Relaxed structures: Pnma Cr3C2(100) on Pnma SrHfO3(010)

2 cells of Cr3C2(100) on 2 of SrHfO3(010), with [010] along [001]; the film is strained by +3.3% and +1.5% in the plane and −1.8% along its normal. The learned potential PET-MAD placed the film on the substrate, for up to three pairs of terminations. DFT then relaxed up to 6 Å on each side of the interface, with the rest of the substrate held and the rest of the film rigid, and the same atoms of each slab alone.

The interface (32 C, 48 Cr, 20 Hf, 60 O and 20 Sr atoms), relaxed in r2SCAN+rVV10:
180
Lattice="5.7614 0 0 0 11.558 0 0 0 43.2" pbc="T T F"
O 3.241 2.734 6.658
O 5.402 5.622 6.657
O 3.241 8.513 6.658
O 5.402 11.401 6.657
Sr 2.999 0.218 6.798
Sr 5.648 3.11 6.801
Sr 2.999 5.997 6.798
Sr 5.648 8.889 6.801
O 1.177 1.712 8.42
O 1.706 4.602 8.42
O 1.177 7.491 8.42
O 1.706 10.381 8.42
Hf 0.015 0.022 8.653
Hf 2.866 2.91 8.653
Hf 0.015 5.801 8.653
Hf 2.866 8.689 8.653
O 4.068 1.192 8.941
O 4.577 4.08 8.941
O 4.068 6.971 8.941
O 4.577 9.859 8.941
O 0.386 0.096 10.736
O 2.497 2.986 10.736
O 0.386 5.875 10.736
O 2.497 8.765 10.736
Sr 5.743 2.741 10.753
Sr 2.902 5.629 10.752
Sr 5.743 8.52 10.753
Sr 2.902 11.408 10.752
O 4.139 1.263 12.476
O 4.503 4.152 12.476
O 4.139 7.042 12.476
O 4.503 9.931 12.476
Hf 0 0 12.768
Hf 2.881 2.889 12.768
Hf 0 5.779 12.768
Hf 2.881 8.668 12.768
O 1.258 1.627 13.059
O 1.622 4.516 13.059
O 1.258 7.406 13.059
O 1.622 10.295 13.059
Sr 2.851 0.141 14.804
O 3.273 2.81 14.804
Sr 0.03 3.031 14.804
O 5.369 5.7 14.804
Sr 2.851 5.92 14.804
O 3.273 8.589 14.804
Sr 0.03 8.81 14.804
O 5.369 11.479 14.804
O 1.258 1.627 16.549
O 1.622 4.516 16.549
O 1.258 7.406 16.549
O 1.622 10.295 16.549
Hf 0 0 16.841
Hf 2.881 2.889 16.841
Hf 0 5.779 16.841
Hf 2.881 8.668 16.841
O 4.139 1.263 17.132
O 4.503 4.152 17.132
O 4.139 7.042 17.132
O 4.503 9.931 17.132
O 0.393 0.079 18.877
Sr 5.731 2.748 18.877
O 2.488 2.969 18.877
Sr 2.91 5.638 18.877
O 0.393 5.858 18.877
Sr 5.731 8.527 18.877
O 2.488 8.748 18.877
Sr 2.91 11.417 18.877
O 4.111 1.225 20.645
O 4.11 7.026 20.583
O 4.558 9.896 20.759
Hf 0.036 -0.001 20.918
Hf 2.83 2.843 20.916
O 4.487 4.164 20.871
Hf 0.037 5.808 20.922
Hf 2.889 8.655 20.897
O 1.126 1.717 20.974
O 1.232 7.484 21.033
O 1.639 4.558 21.171
O 1.699 10.356 21.208
O 2.922 2.454 22.918
Sr 5.714 2.781 22.913
Sr 2.967 5.877 22.854
O 5.518 6.279 22.939
O 5.592 0.09 23.022
O 3.054 8.484 23.006
Sr 0.159 8.773 22.986
Sr 2.95 11.545 23.07
O 1.444 4.455 24.225
O 4.34 4.253 24.351
Hf 2.783 3.105 24.844
Hf 5.718 5.642 24.843
O 1.773 10.26 24.928
O 1.13 1.777 25.034
O 4.737 9.744 24.973
Hf 5.738 0.078 25.132
O 4.087 1.427 25.142
Hf 2.988 8.518 25.058
O 1.256 7.25 25.199
O 3.993 6.766 25.276
Cr 5.008 9.793 26.929
Cr 2.124 10.111 26.94
Cr 0.949 2.049 26.968
Cr 3.954 1.97 27
Cr 3.927 6.711 27.199
Cr 0.998 6.875 27.187
C 3.753 11.266 27.192
C 2.433 3.206 27.343
C 0.844 11.544 27.253
C 5.299 3.272 27.402
C 3.622 8.628 27.495
C 0.814 8.795 27.658
Cr 0.973 4.426 28.025
Cr 3.811 4.368 28.053
C 2.405 5.977 28.173
C 5.336 5.991 28.223
Cr 2.425 0.59 28.288
Cr 5.099 0.556 28.268
Cr 2.324 8.093 28.795
Cr 5.179 8.059 28.822
Cr 3.76 10.15 29.004
Cr 0.839 10.268 29.031
Cr 2.308 2.73 29.439
Cr 5.287 2.719 29.464
C 0.901 1.187 29.69
C 3.773 1.261 29.7
Cr 0.894 6.028 29.895
Cr 3.77 6.013 29.901
C 0.914 4.043 30.087
C 3.791 4.012 30.072
C 2.308 9.712 30.297
C 5.196 9.71 30.324
Cr 2.346 0.224 30.682
Cr 5.189 0.233 30.686
C 5.208 6.853 30.947
Cr 0.892 8.382 30.854
Cr 3.754 8.375 30.864
C 2.335 6.851 30.953
Cr 2.335 4.483 31.517
Cr 5.216 4.483 31.517
Cr 0.895 2.211 31.637
Cr 3.776 2.211 31.637
C 0.894 11.488 32.206
C 3.775 11.488 32.206
Cr 2.331 9.909 32.273
Cr 5.212 9.909 32.273
Cr 0.895 6.52 32.505
Cr 3.776 6.52 32.505
C 0.893 8.565 32.83
C 3.774 8.565 32.83
C 2.336 2.712 33.058
C 5.216 2.712 33.058
Cr 2.336 0.715 33.321
Cr 5.217 0.715 33.321
Cr 0.895 4.079 33.524
Cr 3.776 4.079 33.524
C 2.336 5.585 33.511
C 5.216 5.585 33.511
Cr 2.335 7.983 34.199
Cr 5.216 7.983 34.199
Cr 0.893 10.142 34.305
Cr 3.774 10.142 34.305
C 0.894 1.133 35.071
C 3.774 1.133 35.071
Cr 2.336 2.622 35.07
Cr 5.217 2.622 35.07
Cr 0.896 5.998 35.065
Cr 3.777 5.998 35.065
C 0.893 3.992 35.644
C 3.774 3.992 35.644
C 2.334 9.611 35.578
C 5.215 9.611 35.578
Cr 2.334 0.036 35.679
Cr 5.215 0.036 35.679
C 2.336 6.866 36.104
C 5.216 6.866 36.104
Cr 0.896 8.331 36.156
Cr 3.777 8.331 36.156
Cr 2.333 4.93 36.559
Cr 5.214 4.93 36.559

The strained slab of Pnma Cr3C2(100) alone (32 C and 48 Cr atoms), relaxed in r2SCAN+rVV10:
80
Lattice="5.7614 0 0 0 11.558 0 0 0 23.04" pbc="T T F"
Cr 2.279 9.91 6.696
Cr 5.159 9.91 6.696
C 0.839 11.302 6.804
C 3.719 11.302 6.804
Cr 0.839 6.838 7.054
Cr 3.719 6.838 7.054
Cr 0.839 2.019 7.233
Cr 3.719 2.019 7.233
C 2.279 3.309 7.28
C 5.16 3.309 7.28
C 0.838 8.686 7.376
C 3.719 8.686 7.376
Cr 0.839 4.468 7.879
Cr 3.719 4.468 7.879
Cr 2.279 0.419 7.975
Cr 5.16 0.419 7.975
C 2.279 6.006 7.987
C 5.16 6.006 7.987
Cr 2.279 8.1 8.625
Cr 5.16 8.099 8.625
Cr 0.838 10.159 8.755
Cr 3.719 10.159 8.755
C 0.839 1.262 9.338
C 3.719 1.262 9.338
Cr 2.279 2.745 9.275
Cr 5.16 2.745 9.275
Cr 0.839 6.075 9.693
Cr 3.719 6.075 9.693
C 0.839 4.08 9.889
C 3.72 4.08 9.889
C 2.278 9.748 10.102
C 5.159 9.748 10.103
Cr 2.279 0.272 10.395
Cr 5.159 0.272 10.395
Cr 0.838 8.431 10.649
Cr 3.719 8.431 10.649
C 2.279 6.902 10.735
C 5.16 6.902 10.735
Cr 2.28 4.541 11.296
Cr 5.16 4.541 11.296
Cr 0.84 2.269 11.415
Cr 3.72 2.269 11.415
C 0.839 11.546 11.985
C 3.719 11.546 11.985
Cr 2.276 9.966 12.052
Cr 5.156 9.966 12.052
Cr 0.839 6.578 12.284
Cr 3.72 6.578 12.284
C 0.838 8.623 12.609
C 3.718 8.623 12.609
C 2.28 2.77 12.837
C 5.161 2.77 12.837
Cr 2.281 0.772 13.1
Cr 5.161 0.772 13.1
Cr 0.839 4.137 13.303
Cr 3.72 4.137 13.303
C 2.28 5.642 13.29
C 5.161 5.642 13.29
Cr 2.279 8.041 13.978
Cr 5.16 8.041 13.978
Cr 0.838 10.2 14.084
Cr 3.718 10.2 14.084
Cr 2.281 2.679 14.849
Cr 5.161 2.679 14.849
Cr 0.841 6.056 14.844
Cr 3.721 6.056 14.844
C 0.838 1.191 14.85
C 3.719 1.191 14.85
C 0.838 4.049 15.423
C 3.718 4.049 15.423
C 2.279 9.669 15.357
C 5.16 9.669 15.357
Cr 2.278 0.094 15.458
Cr 5.159 0.094 15.458
C 2.28 6.924 15.883
C 5.161 6.924 15.883
Cr 0.841 8.389 15.935
Cr 3.721 8.389 15.935
Cr 2.277 4.988 16.338
Cr 5.158 4.988 16.338

The interface (32 C, 48 Cr, 20 Hf, 60 O and 20 Sr atoms), relaxed in r2SCAN+rVV10:
180
Lattice="5.7614 0 0 0 11.558 0 0 0 43.2" pbc="T T F"
O 3.241 2.734 6.662
O 5.402 5.622 6.661
O 3.241 8.513 6.662
O 5.402 11.401 6.661
Sr 2.999 0.218 6.801
Sr 5.648 3.11 6.805
Sr 2.999 5.997 6.801
Sr 5.648 8.889 6.805
O 1.177 1.712 8.423
O 1.706 4.602 8.424
O 1.177 7.491 8.423
O 1.706 10.381 8.424
Hf 0.015 0.022 8.657
Hf 2.866 2.91 8.657
Hf 0.015 5.801 8.657
Hf 2.866 8.689 8.657
O 4.068 1.192 8.944
O 4.577 4.08 8.945
O 4.068 6.971 8.944
O 4.577 9.859 8.945
O 0.386 0.096 10.74
O 2.497 2.986 10.74
O 0.386 5.875 10.74
O 2.497 8.765 10.74
Sr 5.743 2.741 10.757
Sr 2.902 5.629 10.755
Sr 5.743 8.52 10.757
Sr 2.902 11.408 10.755
O 4.139 1.263 12.48
O 4.503 4.152 12.48
O 4.139 7.042 12.48
O 4.503 9.931 12.48
Hf 0 0 12.771
Hf 2.881 2.889 12.771
Hf 0 5.779 12.771
Hf 2.881 8.668 12.771
O 1.258 1.627 13.063
O 1.622 4.516 13.063
O 1.258 7.406 13.063
O 1.622 10.295 13.063
Sr 2.851 0.141 14.808
O 3.273 2.81 14.808
Sr 0.03 3.031 14.808
O 5.369 5.7 14.808
Sr 2.851 5.92 14.808
O 3.273 8.589 14.808
Sr 0.03 8.81 14.808
O 5.369 11.479 14.808
O 1.258 1.627 16.553
O 1.622 4.516 16.553
O 1.258 7.406 16.553
O 1.622 10.295 16.553
Hf 0 0 16.844
Hf 2.881 2.889 16.844
Hf 0 5.779 16.844
Hf 2.881 8.668 16.844
O 4.139 1.263 17.136
O 4.503 4.152 17.136
O 4.139 7.042 17.136
O 4.503 9.931 17.136
O 0.393 0.079 18.881
Sr 5.731 2.748 18.881
O 2.488 2.969 18.881
Sr 2.91 5.638 18.881
O 0.393 5.858 18.881
Sr 5.731 8.527 18.881
O 2.488 8.748 18.881
Sr 2.91 11.417 18.881
O 4.117 1.257 20.641
O 4.522 4.127 20.617
O 4.137 7.03 20.637
O 4.51 9.936 20.643
Hf 5.758 0.012 20.931
Hf 2.877 2.906 20.923
Hf 0.018 5.759 20.89
Hf 2.872 8.673 20.909
O 1.235 1.657 21.208
O 1.682 4.564 21.161
O 1.243 7.42 21.226
O 1.621 10.317 21.188
Sr 2.849 0.204 22.923
O 5.409 5.578 22.895
Sr 2.897 5.933 22.945
O 3.274 8.627 22.918
O 5.374 0.025 23.008
O 3.176 2.797 23.01
Sr 0.022 8.854 22.954
Sr 0.016 2.892 23.077
O 1.599 10.316 24.437
Hf 0.02 5.805 24.849
O 1.236 7.46 24.771
O 1.819 4.612 24.863
O 4.043 7.018 24.945
Hf 2.858 8.842 24.91
O 1.233 1.564 25.044
Hf 2.949 2.845 25.104
Hf 5.732 11.434 25.095
O 4.041 1.088 25.229
O 4.724 4.051 25.183
O 4.687 9.71 25.282
Cr 3.923 7.131 26.837
Cr 1.05 7.416 26.824
Cr 2.257 4.861 26.871
Cr 5.157 4.636 27.087
Cr 3.925 1.116 27.227
Cr 1.071 1.25 27.197
C 2.406 2.788 27.296
C 5.272 2.548 27.538
Cr 5.203 9.303 27.464
Cr 2.375 9.352 27.713
C 5.343 11.338 27.672
C 2.404 11.443 27.882
C 0.916 5.496 28.049
C 3.731 5.485 28.07
Cr 0.984 3.44 28.472
Cr 3.767 3.43 28.466
Cr 2.38 6.901 28.572
Cr 5.289 6.895 28.579
C 0.883 8.549 28.645
C 3.834 8.483 28.617
Cr 0.909 10.822 29.069
Cr 3.877 10.829 29.072
Cr 2.401 1.391 29.317
Cr 5.275 1.371 29.286
C 2.378 3.789 30.015
C 5.261 3.82 30.059
Cr 0.938 5.315 30.088
Cr 3.822 5.306 30.094
Cr 2.388 8.681 30.28
Cr 5.266 8.676 30.257
C 0.956 0.845 30.634
C 3.835 0.844 30.644
C 5.26 6.64 30.62
C 2.378 6.651 30.616
Cr 0.935 2.886 31.017
Cr 3.836 2.886 31.017
Cr 2.386 11.071 31.194
Cr 5.272 11.067 31.2
C 0.944 9.529 31.342
C 3.826 9.535 31.333
Cr 0.946 7.193 31.895
Cr 3.826 7.193 31.895
Cr 2.386 4.894 32.061
Cr 5.267 4.894 32.061
C 2.386 2.643 32.583
C 5.266 2.643 32.583
Cr 0.943 1.069 32.653
Cr 3.823 1.069 32.653
Cr 2.385 9.225 32.915
Cr 5.266 9.225 32.915
C 2.385 11.272 33.219
C 5.266 11.272 33.219
C 0.946 5.436 33.435
C 3.827 5.436 33.435
Cr 0.947 3.434 33.72
Cr 3.827 3.434 33.72
Cr 2.386 6.809 33.895
Cr 5.266 6.809 33.895
C 0.946 8.335 33.967
C 3.826 8.335 33.967
Cr 0.947 10.658 34.563
Cr 3.827 10.658 34.563
Cr 2.385 1.298 34.686
Cr 5.266 1.298 34.686
C 2.385 3.731 35.409
C 5.265 3.731 35.409
Cr 0.945 5.364 35.447
Cr 3.826 5.364 35.447
Cr 2.389 8.634 35.564
Cr 5.269 8.634 35.564
C 2.38 6.658 35.816
C 5.26 6.658 35.816
C 0.946 0.765 35.955
C 3.826 0.765 35.955
Cr 0.944 2.719 36.104
Cr 3.825 2.719 36.104
C 0.946 9.65 36.399
C 3.827 9.65 36.399
Cr 2.386 11.029 36.543
Cr 5.267 11.029 36.543

The strained slab of Pnma Cr3C2(100) alone (32 C and 48 Cr atoms), relaxed in r2SCAN+rVV10:
80
Lattice="5.7614 0 0 0 11.558 0 0 0 23.04" pbc="T T F"
Cr 0.927 7.244 6.7
Cr 3.808 7.243 6.7
Cr 2.368 4.854 6.761
Cr 5.249 4.856 6.761
Cr 0.929 1.167 7.168
Cr 3.809 1.167 7.167
C 2.368 2.629 7.214
C 5.248 2.628 7.216
Cr 2.368 9.365 7.491
Cr 5.249 9.365 7.491
C 2.368 11.384 7.723
C 5.249 11.384 7.723
C 0.928 5.503 7.897
C 3.808 5.503 7.898
Cr 0.927 3.501 8.238
Cr 3.808 3.501 8.238
Cr 2.368 6.927 8.388
Cr 5.248 6.927 8.388
C 0.928 8.553 8.479
C 3.808 8.553 8.479
Cr 0.927 10.835 9.002
Cr 3.808 10.835 9.002
Cr 2.368 1.438 9.13
Cr 5.249 1.437 9.13
C 2.368 3.804 9.823
C 5.249 3.805 9.824
Cr 0.928 5.327 9.936
Cr 3.809 5.327 9.936
Cr 2.368 8.697 10.124
Cr 5.249 8.697 10.124
C 0.927 0.889 10.49
C 3.808 0.889 10.49
C 2.368 6.662 10.456
C 5.249 6.662 10.456
Cr 0.927 2.923 10.851
Cr 3.808 2.923 10.851
Cr 2.368 11.112 11.057
Cr 5.248 11.112 11.057
C 0.928 9.565 11.175
C 3.808 9.565 11.175
Cr 0.928 7.23 11.74
Cr 3.809 7.23 11.74
Cr 2.369 4.932 11.906
Cr 5.249 4.932 11.906
C 2.368 2.68 12.428
C 5.249 2.68 12.428
Cr 0.925 1.106 12.498
Cr 3.806 1.106 12.498
Cr 2.368 9.262 12.759
Cr 5.248 9.262 12.759
C 2.368 11.309 13.064
C 5.248 11.309 13.064
C 0.929 5.474 13.28
C 3.809 5.474 13.28
Cr 0.929 3.471 13.565
Cr 3.81 3.471 13.565
Cr 2.368 6.846 13.74
Cr 5.249 6.846 13.74
C 0.928 8.372 13.811
C 3.809 8.372 13.811
Cr 0.929 10.695 14.408
Cr 3.81 10.695 14.408
Cr 2.368 1.335 14.531
Cr 5.248 1.335 14.531
C 2.367 3.768 15.254
C 5.248 3.768 15.254
Cr 0.928 5.401 15.292
Cr 3.809 5.401 15.292
Cr 2.371 8.671 15.409
Cr 5.252 8.671 15.409
C 2.362 6.695 15.66
C 5.243 6.695 15.66
C 0.928 0.802 15.799
C 3.809 0.802 15.799
Cr 0.927 2.756 15.949
Cr 3.808 2.756 15.949
C 0.929 9.687 16.244
C 3.81 9.687 16.244
Cr 2.369 11.066 16.388
Cr 5.249 11.066 16.388

The interface (32 C, 48 Cr, 20 Hf, 60 O and 20 Sr atoms), relaxed in r2SCAN+rVV10:
180
Lattice="5.7614 0 0 0 11.558 0 0 0 43.2" pbc="T T F"
O 3.241 2.734 6.627
O 5.402 5.622 6.626
O 3.241 8.513 6.627
O 5.402 11.401 6.626
Sr 2.999 0.218 6.766
Sr 5.648 3.11 6.77
Sr 2.999 5.997 6.766
Sr 5.648 8.889 6.77
O 1.177 1.712 8.389
O 1.706 4.602 8.389
O 1.177 7.491 8.389
O 1.706 10.381 8.389
Hf 0.015 0.022 8.622
Hf 2.866 2.91 8.622
Hf 0.015 5.801 8.622
Hf 2.866 8.689 8.622
O 4.068 1.192 8.91
O 4.577 4.08 8.91
O 4.068 6.971 8.91
O 4.577 9.859 8.91
O 0.386 0.096 10.705
Sr 5.743 2.741 10.722
O 2.497 2.986 10.705
Sr 2.902 5.629 10.721
O 0.386 5.875 10.705
Sr 5.743 8.52 10.722
O 2.497 8.765 10.705
Sr 2.902 11.408 10.721
O 4.139 1.263 12.445
O 4.503 4.152 12.445
O 4.139 7.042 12.445
O 4.503 9.931 12.445
Hf 0 0 12.737
Hf 2.881 2.889 12.737
Hf 0 5.779 12.737
Hf 2.881 8.668 12.737
O 1.258 1.627 13.028
O 1.622 4.516 13.028
O 1.258 7.406 13.028
O 1.622 10.295 13.028
Sr 2.851 0.141 14.773
O 3.273 2.81 14.773
Sr 0.03 3.031 14.773
O 5.369 5.7 14.773
Sr 2.851 5.92 14.773
O 3.273 8.589 14.773
Sr 0.03 8.81 14.773
O 5.369 11.479 14.773
O 1.258 1.627 16.518
O 1.622 4.516 16.518
O 1.258 7.406 16.518
O 1.622 10.295 16.518
Hf 0 0 16.81
Hf 2.881 2.889 16.81
Hf 0 5.779 16.81
Hf 2.881 8.668 16.81
O 4.139 1.263 17.101
O 4.503 4.152 17.101
O 4.139 7.042 17.101
O 4.503 9.931 17.101
O 0.393 0.079 18.846
Sr 5.731 2.748 18.846
O 2.488 2.969 18.846
Sr 2.91 5.638 18.846
O 0.393 5.858 18.846
Sr 5.731 8.527 18.846
O 2.488 8.748 18.846
Sr 2.91 11.417 18.846
O 4.118 1.255 20.647
O 4.077 6.98 20.597
O 4.533 4.161 20.683
O 4.519 9.873 20.721
Hf 2.86 2.882 20.862
Hf 0.028 5.797 20.868
Hf 2.843 8.612 20.869
Hf 0.031 11.549 20.925
O 1.128 7.527 21.021
O 1.216 1.693 21.092
O 1.673 4.611 21.111
O 1.696 10.318 21.154
Sr 2.939 0.056 22.947
O 3.13 3.012 22.883
Sr 2.962 5.664 22.939
Sr 5.731 8.881 22.887
O 5.538 11.534 22.895
Sr 5.731 2.753 23
O 5.565 6.034 22.995
O 3.09 8.254 22.981
O 1.433 1.386 24.511
O 1.427 10.143 24.537
O 4.384 1.412 24.714
O 4.362 10.112 24.752
Hf 2.889 2.682 24.877
O 1.452 4.354 24.861
Hf 2.862 8.856 24.872
O 4.291 4.4 24.959
Hf 0.032 5.811 24.965
Hf 0.012 0.015 25.184
O 1.417 7.317 25.452
O 4.332 7.328 25.632
Cr 1.43 4.157 26.876
Cr 4.354 4.171 26.887
C 0.016 2.796 27.085
C 2.896 2.793 27.134
Cr 2.99 7.385 27.196
Cr 5.635 7.496 27.16
C 0.025 5.526 27.405
C 1.383 11.338 27.506
C 4.403 11.33 27.545
C 2.889 5.41 27.578
Cr 1.435 1.797 27.914
Cr 4.361 1.801 27.915
Cr 0.044 9.946 27.998
Cr 2.894 9.931 27.983
C 1.463 8.293 28.091
C 4.306 8.439 28.181
Cr 1.43 6.07 28.72
Cr 4.367 6.002 28.756
Cr 2.885 3.844 28.9
Cr 0.028 3.856 28.903
C 0.015 1.389 29.477
C 2.897 1.376 29.481
Cr 1.463 11.43 29.456
Cr 4.335 11.439 29.462
Cr 5.748 8.112 29.745
Cr 2.915 8.114 29.752
C 0.017 10.118 30.014
C 2.897 10.117 30.006
C 1.458 4.387 30.209
C 4.331 4.378 30.215
Cr 1.455 2.327 30.478
Cr 4.337 2.331 30.474
Cr 0.02 5.724 30.765
Cr 2.89 5.727 30.758
C 4.335 7.242 30.826
C 1.452 7.276 30.832
Cr 1.455 9.57 31.373
Cr 4.334 9.598 31.387
Cr 0.019 0.314 31.5
Cr 2.891 0.313 31.503
C 0.015 2.615 32.03
C 2.895 2.615 32.03
Cr 1.452 4.166 32.187
Cr 4.333 4.166 32.187
Cr 0.014 7.535 32.433
Cr 2.895 7.535 32.433
C 0.013 5.494 32.753
C 2.894 5.494 32.753
C 1.456 11.305 32.822
C 4.337 11.305 32.822
Cr 1.456 1.796 33.136
Cr 4.337 1.796 33.136
Cr 0.014 9.935 33.359
Cr 2.895 9.935 33.359
C 1.455 8.418 33.484
C 4.335 8.418 33.484
Cr 1.454 6.066 34.118
Cr 4.335 6.066 34.118
Cr 0.013 3.835 34.283
Cr 2.893 3.835 34.283
C 0.014 1.56 34.769
C 2.895 1.56 34.769
Cr 1.454 11.553 34.837
Cr 4.335 11.553 34.837
Cr 0.014 8.112 35.121
Cr 2.894 8.112 35.121
C 0.014 10.124 35.335
C 2.895 10.124 35.335
C 1.454 4.382 35.529
C 4.335 4.382 35.529
Cr 1.456 2.349 35.797
Cr 4.336 2.349 35.797
C 1.454 7.166 36.027
C 4.334 7.166 36.027
Cr 0.015 5.713 36.072
Cr 2.896 5.713 36.072
Cr 0.009 0.232 36.609
Cr 2.89 0.232 36.609
Cr 1.454 9.702 36.591
Cr 4.335 9.702 36.591

The strained slab of Pnma Cr3C2(100) alone (32 C and 48 Cr atoms), relaxed in r2SCAN+rVV10:
80
Lattice="5.7614 0 0 0 11.558 0 0 0 23.04" pbc="T T F"
Cr 1.459 4.145 6.648
Cr 4.34 4.144 6.655
C 0.021 2.785 6.821
C 2.897 2.785 6.821
C 4.34 8.747 6.897
Cr 3.021 7.432 7.11
Cr 5.66 7.432 7.11
C 0.013 5.454 7.249
C 2.905 5.454 7.249
C 1.46 11.265 7.398
C 4.34 11.402 7.409
Cr 1.46 1.771 7.672
Cr 4.34 1.772 7.669
Cr 2.933 9.988 7.698
Cr 5.748 9.99 7.699
C 1.46 8.263 7.884
Cr 1.459 5.992 8.525
Cr 0.018 3.846 8.641
Cr 2.901 3.846 8.641
Cr 4.34 6.016 8.557
C 0.019 1.389 9.255
C 2.901 1.391 9.254
Cr 4.338 11.406 9.287
Cr 1.462 11.451 9.296
Cr 0.112 8.086 9.537
Cr 2.806 8.085 9.537
C 0.016 10.077 9.739
C 2.903 10.075 9.741
C 1.459 4.382 9.98
C 4.34 4.368 9.993
Cr 1.459 2.335 10.25
Cr 4.34 2.325 10.248
Cr 0.018 5.71 10.548
Cr 2.9 5.71 10.548
C 4.34 7.295 10.509
C 1.459 7.253 10.639
Cr 4.34 9.524 11.13
Cr 1.46 9.618 11.156
Cr 0.018 0.307 11.295
Cr 2.902 0.308 11.297
C 0.02 2.605 11.813
C 2.9 2.605 11.813
Cr 1.457 4.155 11.97
Cr 4.338 4.155 11.97
Cr 0.019 7.525 12.216
Cr 2.9 7.525 12.216
C 0.018 5.484 12.535
C 2.899 5.484 12.535
C 1.461 11.295 12.604
C 4.342 11.295 12.604
Cr 1.462 1.786 12.919
Cr 4.342 1.786 12.919
Cr 0.019 9.925 13.141
Cr 2.9 9.925 13.141
C 1.46 8.408 13.267
C 4.34 8.408 13.267
Cr 1.459 6.056 13.901
Cr 4.34 6.056 13.901
Cr 0.018 3.825 14.066
Cr 2.898 3.825 14.066
C 0.019 1.549 14.552
C 2.9 1.549 14.552
Cr 1.459 11.543 14.619
Cr 4.34 11.543 14.619
Cr 0.019 8.102 14.904
Cr 2.899 8.102 14.904
C 0.019 10.114 15.118
C 2.9 10.114 15.118
C 1.459 4.372 15.311
C 4.34 4.372 15.311
Cr 1.461 2.338 15.579
Cr 4.341 2.338 15.579
C 1.458 7.156 15.81
C 4.339 7.156 15.81
Cr 0.02 5.703 15.854
Cr 2.901 5.703 15.854
Cr 0.014 0.222 16.392
Cr 2.895 0.222 16.392
Cr 1.459 9.692 16.374
Cr 4.34 9.692 16.374
